Relaxed surfaces of ZrC (Fm-3m)

Miller indices refer to the conventional cell with roughly a = 4.7 Å. A slab's termination, or an adsorbate's site, needn't be the most stable one. Unless it was free, the lattice is the bulk crystal's, which may come from another functional.

A (100) slab (7 C and 7 Zr atoms), relaxed in r2SCAN:
14
Lattice="3.3315 0 0 0 3.3315 0 0 0 29.1344" pbc="T T F"
C 1.666 1.666 7.525
Zr 0 0 7.588
C 0 0 9.834
Zr 1.666 1.666 9.876
Zr 0 0 12.219
C 1.666 1.666 12.203
C 0 0 14.567
Zr 1.666 1.666 14.567
Zr 0 0 16.916
C 1.666 1.666 16.932
C 0 0 19.301
Zr 1.666 1.666 19.258
Zr 0 0 21.546
C 1.666 1.666 21.61

A (310) slab (30 C and 30 Zr atoms), relaxed in r2SCAN:
60
Lattice="4.7115 0 0 0 14.899 0 0 0 26.1742" pbc="T T F"
Zr 0 0.231 7.594
C 2.356 0.234 7.593
C 0 2.243 8.305
C 0 9.858 8.311
Zr 2.356 9.854 8.319
Zr 2.356 2.279 8.379
C 2.356 11.841 9.037
Zr 0 4.439 9.129
C 2.356 4.464 9.061
Zr 0 11.885 9.093
C 0 14.18 9.596
Zr 2.356 14.161 9.639
C 0 6.59 9.776
Zr 2.356 6.596 9.814
C 2.356 8.901 10.327
Zr 0 8.888 10.357
Zr 0 1.498 10.546
C 2.356 1.499 10.504
C 0 11.203 11.205
Zr 2.356 11.202 11.243
C 0 3.705 11.256
Zr 2.356 3.692 11.297
Zr 0 5.967 11.982
C 2.356 5.976 11.953
Zr 0 13.403 11.986
C 2.356 13.399 11.975
C 0 0.745 12.729
Zr 2.356 0.742 12.731
C 0 8.199 12.684
Zr 2.356 8.202 12.673
Zr 0 10.432 13.443
C 2.356 10.429 13.445
Zr 0 2.972 13.501
C 2.356 2.975 13.49
C 0 5.198 14.222
Zr 2.356 5.207 14.192
C 0 12.675 14.199
Zr 2.356 12.67 14.188
Zr 0 7.482 14.877
C 2.356 7.469 14.918
Zr 0 14.872 14.931
C 2.356 14.87 14.969
Zr 2.356 9.677 15.628
C 0 9.675 15.671
C 0 2.274 15.847
Zr 2.356 2.286 15.817
Zr 0 4.578 16.361
C 2.356 4.584 16.398
Zr 0 11.912 16.535
C 2.356 11.893 16.578
Zr 2.356 6.735 17.045
C 0 6.71 17.114
C 0 14.232 17.138
Zr 2.356 14.188 17.081
Zr 0 8.895 17.795
Zr 0 1.32 17.855
C 2.356 1.317 17.863
C 2.356 8.932 17.869
C 0 10.941 18.581
Zr 2.356 10.943 18.58

A (310) slab (15 C and 15 Zr atoms), relaxed in r2SCAN:
30
Lattice="4.7115 0 0 0 7.4495 0 0 0 25.4293" pbc="T T F"
Zr 0 3.185 7.583
C 2.356 3.182 7.571
C 0 5.207 8.298
Zr 2.356 5.229 8.382
C 2.356 7.38 9.038
Zr 0 7.368 9.086
C 0 2.228 9.596
Zr 2.356 2.213 9.639
Zr 0 4.458 10.532
C 2.356 4.464 10.486
C 0 6.712 11.218
Zr 2.356 6.704 11.263
Zr 0 1.489 11.955
C 2.356 1.488 11.958
C 0 3.725 12.715
Zr 2.356 3.725 12.715
Zr 0 5.96 13.475
C 2.356 5.961 13.471
C 0 0.738 14.212
Zr 2.356 0.746 14.166
Zr 0 2.992 14.897
C 2.356 2.986 14.944
C 0 5.221 15.833
Zr 2.356 5.237 15.791
Zr 0 0.082 16.344
C 2.356 0.069 16.391
Zr 2.356 2.22 17.047
C 0 2.242 17.131
Zr 0 4.264 17.847
C 2.356 4.268 17.858

A (110) slab (18 C and 18 Zr atoms), relaxed in r2SCAN:
36
Lattice="4.7115 0 0 0 6.663 0 0 0 29.9918" pbc="T T F"
Zr 0 0.002 7.696
C 2.356 -0.001 7.694
C 0 1.578 9.159
Zr 2.356 1.572 9.234
C 0 5.086 9.16
Zr 2.356 5.093 9.235
Zr 0 3.333 10.738
C 2.356 3.33 10.742
C 2.356 0.001 10.836
Zr 0 0 10.905
C 0 1.668 12.493
Zr 2.356 1.673 12.514
C 0 4.996 12.496
Zr 2.356 4.992 12.52
Zr 0 3.331 14.148
C 2.356 3.333 14.146
Zr 0 0.001 14.171
C 2.356 6.661 14.157
C 0 1.667 15.834
Zr 2.356 1.665 15.82
C 0 4.996 15.846
Zr 2.356 4.998 15.844
Zr 0 3.337 17.472
C 2.356 3.333 17.496
Zr 0 6.656 17.478
C 2.356 6.66 17.499
Zr 2.356 1.666 19.087
C 0 1.665 19.156
C 0 4.999 19.249
Zr 2.356 4.996 19.254
Zr 0 0.094 20.758
C 2.356 0.087 20.833
Zr 0 3.236 20.757
C 2.356 3.242 20.832
C 0 1.666 22.298
Zr 2.356 1.664 22.296

A (210) slab (15 C and 15 Zr atoms), relaxed in r2SCAN:
30
Lattice="4.7115 0 0 -2.3557 5.2676 0 0 0 29.7493" pbc="T T F"
Zr 0 0.141 7.619
C 2.356 0.15 7.608
C 0 2.009 8.603
Zr 2.356 2.041 8.669
Zr 0 4.189 9.521
C 2.356 4.215 9.484
Zr 0 1.064 10.714
C 2.356 1.071 10.666
C 0 3.159 11.705
Zr 2.356 3.162 11.734
Zr 0 5.256 12.755
C 2.356 5.257 12.75
Zr 0 2.116 13.837
C 2.356 2.112 13.822
C 0 4.214 14.875
Zr 2.356 4.214 14.875
C 0 1.048 15.927
Zr 2.356 1.044 15.912
Zr 0 3.172 16.994
C 2.356 3.172 16.999
C 2.356 0.002 18.044
Zr 2.356 5.267 18.015
Zr 2.356 2.097 19.035
C 0 2.09 19.083
Zr 0 4.239 20.229
C 2.356 4.213 20.266
Zr 0 1.12 21.08
C 2.356 1.152 21.146
C 0 3.011 22.141
Zr 2.356 3.019 22.13
